Relaxed structures: Fm-3m Ba2MgWO6(110) on I-42d AgInS2(110)

2 cells of Ba2MgWO6(110) on 2 of AgInS2(110), with [001] along [1-10]; the film is strained by +2.9% and −1.7% in the plane and −0.4% along its normal. The learned potential PET-MAD placed the film on the substrate, for up to three pairs of terminations. DFT then relaxed up to 6 Å on each side of the interface, with the rest of the substrate held and the rest of the film rigid, and the same atoms of each slab alone.

The interface (22 Ag, 28 Ba, 22 In, 14 Mg, 84 O, 44 S and 14 W atoms), relaxed in r2SCAN+rVV10:
228
Lattice="4.9448 6.6801 0 -9.0245 6.6801 0 0 0 56" pbc="T T F"
S -6.695 7.445 6.61
S 0.29 7.445 6.61
S -2.084 4.124 7.124
S -4.124 10.804 7.124
In -8.59 6.461 7.621
In -1.606 6.461 7.621
Ag -6.331 9.622 7.66
Ag 0.654 9.622 7.66
Ag -5.825 6.828 8.885
Ag 1.16 6.828 8.885
In -1.015 3.222 9.142
S -3.261 7.445 9.136
S 3.724 7.445 9.136
In -3.055 9.902 9.142
S 1.252 4.226 9.251
S -0.788 10.906 9.251
In -4.512 3.355 11.22
In 2.472 3.355 11.22
S -2.163 4.103 11.172
Ag -2.015 6.637 11.239
S -6.621 7.553 11.233
S 0.363 7.553 11.233
S -4.202 10.783 11.172
Ag -4.055 13.317 11.239
Ag -1.02 3.34 13.296
S -5.615 4.209 13.254
S 1.37 4.209 13.254
In -5.532 6.68 13.296
In 1.452 6.68 13.296
S -3.193 7.481 13.339
S 3.791 7.481 13.339
Ag -3.06 10.02 13.296
S -6.686 7.481 15.331
S 0.299 7.481 15.331
In 0 0 15.374
Ag -4.512 3.34 15.374
Ag 2.472 3.34 15.374
S -2.123 4.209 15.416
In -2.04 6.68 15.374
S -4.163 10.889 15.416
S -1.103 0.869 17.409
S -3.143 7.549 17.409
In -1.02 3.34 17.452
S 1.319 4.141 17.494
Ag -5.532 6.68 17.452
Ag 1.452 6.68 17.452
In -3.06 10.02 17.452
S -0.721 10.821 17.494
Ag 0 0 19.529
In -4.512 3.34 19.529
In 2.472 3.34 19.529
S -2.173 4.141 19.487
Ag -2.04 6.68 19.529
S -4.213 10.821 19.487
S -6.635 7.549 19.572
S 0.35 7.549 19.572
Ag -1.02 3.34 21.607
S -5.615 4.209 21.565
S 1.37 4.209 21.565
In -5.532 6.68 21.607
In 1.452 6.68 21.607
S -3.193 7.481 21.65
S 3.791 7.481 21.65
Ag -3.06 10.02 21.607
Ag -6.327 9.905 23.532
S 0.261 7.558 23.599
In -0.011 0.023 23.703
S -2.172 4.224 23.677
In -2.049 6.685 23.674
S -6.653 7.405 23.717
Ag -4.612 3.46 23.779
S -4.027 10.913 23.793
S 1.258 4.333 25.42
S -3.408 7.633 25.527
S -1.149 0.908 25.726
In -1.016 3.371 25.692
Ag 1.298 6.926 25.83
In -2.81 10.037 25.821
Ag -5.781 6.446 26.025
S -0.478 10.652 26.111
In -6.234 9.903 26.875
Ag -1.779 6.777 27.061
Ag -8.558 6.764 27.516
S -2.03 4.263 27.733
S -4.194 10.936 27.68
S -6.377 7.853 28.033
In 0.93 9.486 28.019
S 0.321 7.114 28.123
O -4.882 3.675 29.732
O -0.412 0.366 29.765
O -2.657 2.034 29.829
O -7.114 5.347 29.83
W -1.506 1.172 30.946
W -6.009 4.53 30.959
Ba -4.464 11.308 30.992
O -0.298 2.796 31.082
Ba -2.564 4.413 31.081
O -4.785 6.098 31.079
O 2.267 6.234 31.094
Ba -7.129 7.75 31.068
O -2.239 9.571 31.074
Ba 0.027 7.947 31.164
Mg 0.972 4.524 31.302
Mg -3.53 7.856 31.293
O -0.396 0.36 32.433
O -4.893 3.697 32.44
O -2.565 1.972 32.478
O 2.186 3.622 32.475
O -7.066 5.294 32.453
O -0.232 5.412 32.49
O -2.33 6.963 32.497
O -4.744 8.744 32.466
Mg -3.737 2.849 33.899
Ba -0.297 2.77 33.871
O -2.426 4.624 33.92
Ba -4.809 6.123 33.877
Mg -8.263 6.175 33.885
W -1.278 6.177 33.935
Ba 2.277 6.241 33.874
O -0.126 7.732 33.937
O -6.933 7.964 33.91
W -5.783 9.525 33.905
Ba -2.25 9.582 33.876
O -4.626 11.076 33.896
O 2.148 3.655 35.234
O -0.18 5.364 35.249
O -4.683 8.713 35.23
O -2.376 6.987 35.253
O -0.409 0.366 35.381
O -2.571 1.975 35.384
O -4.921 3.706 35.381
O -7.083 5.316 35.384
O -0.334 2.741 36.749
O -4.846 6.081 36.749
O 2.302 6.281 36.75
O -2.21 9.621 36.75
W -1.489 1.171 36.751
W -6.002 4.511 36.751
Ba -2.507 4.514 36.752
Mg 0.983 4.51 36.751
Ba -0.038 7.848 36.751
Ba -7.02 7.854 36.752
Mg -3.53 7.85 36.751
Ba -4.55 11.188 36.751
O -0.411 0.364 38.119
O -2.564 1.975 38.123
O -4.923 3.704 38.119
O -7.077 5.315 38.123
O 2.158 3.645 38.229
O -0.193 5.376 38.226
O -2.354 6.985 38.229
O -4.705 8.716 38.226
Mg -3.746 2.84 39.596
Ba -0.254 2.838 39.596
O -2.426 4.611 39.594
Mg -8.258 6.18 39.596
Ba -4.767 6.178 39.596
W -1.273 6.181 39.595
Ba 2.221 6.184 39.596
O -0.118 7.751 39.594
O -6.939 7.951 39.594
W -5.785 9.521 39.595
Ba -2.291 9.524 39.596
O -4.63 11.091 39.594
O 2.164 3.645 40.967
O -0.195 5.374 40.963
O -2.348 6.985 40.967
O -4.707 8.714 40.963
O -0.409 0.366 41.07
O -2.571 1.975 41.073
O -4.921 3.706 41.07
O -7.083 5.316 41.073
W -1.489 1.171 42.44
O -0.334 2.741 42.438
W -6.002 4.511 42.44
Ba -2.507 4.514 42.441
Mg 0.983 4.51 42.44
O -4.846 6.081 42.438
O 2.302 6.281 42.439
Ba -0.038 7.848 42.44
Ba -7.02 7.854 42.441
Mg -3.53 7.85 42.44
O -2.21 9.621 42.439
Ba -4.55 11.188 42.44
O -0.411 0.364 43.808
O -2.564 1.975 43.812
O -4.923 3.704 43.808
O -7.077 5.315 43.812
O 2.158 3.645 43.918
O -0.193 5.376 43.915
O -2.354 6.985 43.918
O -4.705 8.716 43.915
Mg -3.747 2.84 45.292
Ba -0.306 2.771 45.314
O -2.428 4.626 45.273
Ba -4.818 6.111 45.314
Mg -8.259 6.18 45.292
W -1.273 6.182 45.258
Ba 2.274 6.253 45.316
O -0.117 7.738 45.274
O -6.94 7.966 45.273
W -5.785 9.522 45.258
Ba -2.238 9.593 45.316
O -4.63 11.078 45.274
O -0.404 0.367 46.735
O -2.575 1.975 46.739
O 2.199 3.611 46.694
O -4.917 3.707 46.735
O -7.088 5.316 46.739
O -0.227 5.404 46.686
O -2.313 6.951 46.694
O -4.74 8.744 46.686
Mg 0.983 4.509 47.842
Mg -3.53 7.849 47.842
O -0.278 2.811 48.14
Ba -2.628 4.35 48.118
O -4.79 6.152 48.14
O 2.241 6.215 48.141
Ba -7.14 7.69 48.118
Ba 0.085 8.013 48.118
O -2.271 9.555 48.141
Ba -4.427 11.353 48.118
W -1.49 1.172 48.278
W -6.002 4.512 48.278
O -0.362 0.338 49.388
O -2.613 2.003 49.393
O -4.875 3.678 49.388
O -7.125 5.343 49.393

The strained slab of Fm-3m Ba2MgWO6(110) alone (28 Ba, 14 Mg, 84 O and 14 W atoms), relaxed in r2SCAN+rVV10:
140
Lattice="4.9448 6.6801 0 -9.0245 6.6801 0 0 0 33.6" pbc="T T F"
O -0.368 0.341 6.994
O -2.615 2.004 6.994
O -4.882 3.679 6.994
O -7.128 5.342 6.994
W -1.494 1.169 8.103
W -5.999 4.518 8.103
O -0.28 2.809 8.253
Ba -2.619 4.359 8.289
O -4.793 6.147 8.251
O 2.242 6.215 8.252
Ba -7.138 7.704 8.289
Ba 0.07 8.005 8.288
O -2.272 9.553 8.255
Ba -4.436 11.341 8.288
Mg 0.98 4.51 8.547
Mg -3.526 7.859 8.547
O -0.403 0.366 9.657
O -2.58 1.977 9.657
O 2.195 3.614 9.69
O -4.915 3.707 9.657
O -7.092 5.318 9.657
O -0.234 5.41 9.688
O -2.32 6.951 9.69
O -4.748 8.747 9.688
Mg -3.748 2.842 11.1
Ba -0.312 2.765 11.072
O -2.428 4.623 11.117
Ba -4.823 6.107 11.073
Mg -8.26 6.182 11.1
W -1.275 6.181 11.129
Ba 2.273 6.257 11.072
O -0.123 7.739 11.115
O -6.941 7.964 11.117
W -5.787 9.521 11.129
Ba -2.238 9.598 11.072
O -4.634 11.078 11.115
O 2.141 3.652 12.449
O -0.178 5.37 12.448
O -2.372 6.992 12.449
O -4.69 8.71 12.448
O -0.412 0.366 12.588
O -2.574 1.976 12.591
O -4.924 3.706 12.588
O -7.086 5.316 12.591
W -1.492 1.171 13.958
O -0.337 2.741 13.956
W -6.004 4.511 13.958
Ba -2.51 4.514 13.959
Mg 0.98 4.51 13.958
O -4.849 6.081 13.956
O 2.299 6.281 13.957
Ba -0.041 7.849 13.958
Ba -7.022 7.854 13.959
Mg -3.532 7.85 13.958
O -2.213 9.621 13.957
Ba -4.553 11.189 13.958
O -0.414 0.365 15.326
O -2.567 1.975 15.33
O -4.926 3.705 15.326
O -7.079 5.315 15.33
O 2.155 3.646 15.436
O -0.196 5.376 15.433
O -2.357 6.986 15.436
O -4.708 8.716 15.433
Mg -3.749 2.84 16.803
Ba -0.257 2.839 16.803
O -2.429 4.611 16.802
Mg -8.261 6.18 16.803
Ba -4.769 6.179 16.803
W -1.276 6.181 16.802
Ba 2.218 6.184 16.803
O -0.121 7.751 16.801
O -6.941 7.952 16.802
W -5.788 9.521 16.802
Ba -2.294 9.524 16.803
O -4.633 11.091 16.801
O 2.162 3.645 18.174
O -0.197 5.375 18.171
O -2.351 6.985 18.174
O -4.71 8.715 18.171
O -0.412 0.366 18.277
O -2.574 1.976 18.28
O -4.924 3.706 18.277
O -7.086 5.316 18.28
W -1.492 1.171 19.647
O -0.337 2.741 19.645
W -6.004 4.511 19.647
Ba -2.51 4.514 19.648
Mg 0.98 4.51 19.647
O -4.849 6.081 19.645
O 2.299 6.281 19.646
Ba -0.041 7.849 19.648
Ba -7.022 7.854 19.648
Mg -3.532 7.85 19.647
O -2.213 9.621 19.646
Ba -4.553 11.189 19.648
O -0.414 0.365 21.015
O -2.567 1.975 21.019
O -4.926 3.705 21.015
O -7.079 5.315 21.019
O 2.155 3.646 21.125
O -0.196 5.376 21.122
O -2.357 6.986 21.125
O -4.708 8.716 21.122
Mg -3.749 2.841 22.499
Ba -0.308 2.771 22.521
O -2.431 4.626 22.48
Ba -4.821 6.111 22.521
Mg -8.261 6.181 22.499
W -1.276 6.182 22.465
Ba 2.271 6.254 22.523
O -0.12 7.738 22.481
O -6.943 7.966 22.48
W -5.788 9.522 22.465
Ba -2.241 9.594 22.523
O -4.632 11.078 22.481
O -0.407 0.368 23.942
O -2.578 1.976 23.946
O 2.196 3.612 23.901
O -4.919 3.708 23.942
O -7.09 5.316 23.946
O -0.23 5.404 23.893
O -2.316 6.952 23.901
O -4.742 8.744 23.893
Mg 0.98 4.51 25.049
Mg -3.532 7.85 25.049
O -0.281 2.812 25.347
Ba -2.631 4.35 25.325
O -4.793 6.152 25.347
O 2.239 6.215 25.348
Ba -7.143 7.69 25.325
Ba 0.082 8.013 25.325
O -2.274 9.555 25.348
Ba -4.43 11.353 25.325
W -1.493 1.172 25.486
W -6.005 4.512 25.486
O -0.365 0.339 26.595
O -2.616 2.003 26.601
O -4.878 3.679 26.595
O -7.128 5.343 26.601
